Relaxed point defects in Zr3Os3GeP2 (P-62m)

Each is one defect in a periodic cell, named by the atoms that it adds and removes. Nearby atoms may have rearranged, and its site needn't be the most stable one. Unless it was free, the lattice is the bulk crystal's, which may come from another functional.

One interstitial H atom (Ge2HOs6P4Zr6), relaxed in r2SCAN with the lattice free:
19
Lattice="-3.2133 -5.5657 0 6.4435 -0.0097 0 0 0 8.0007" pbc="T T T"
Zr 5.037 -2.393 0.012
Os 1.594 -5.548 1.952
Os 4.031 -4.136 1.952
P 0.001 -3.701 1.952
P 3.193 -1.833 1.952
Os 0.797 -1.377 1.952
Zr -0.456 -5.557 3.94
Ge 3.23 -5.523 3.929
Zr 1.813 -3.157 3.94
Zr 5.037 -2.393 3.892
Os 1.574 -5.553 5.952
Os 4.021 -4.154 5.952
P -0.023 -3.727 5.952
P 3.182 -1.867 5.952
H 5.524 -1.55 5.952
Os 0.802 -1.397 5.952
Zr -0.456 -5.557 7.964
Ge 3.23 -5.523 7.976
Zr 1.813 -3.157 7.964
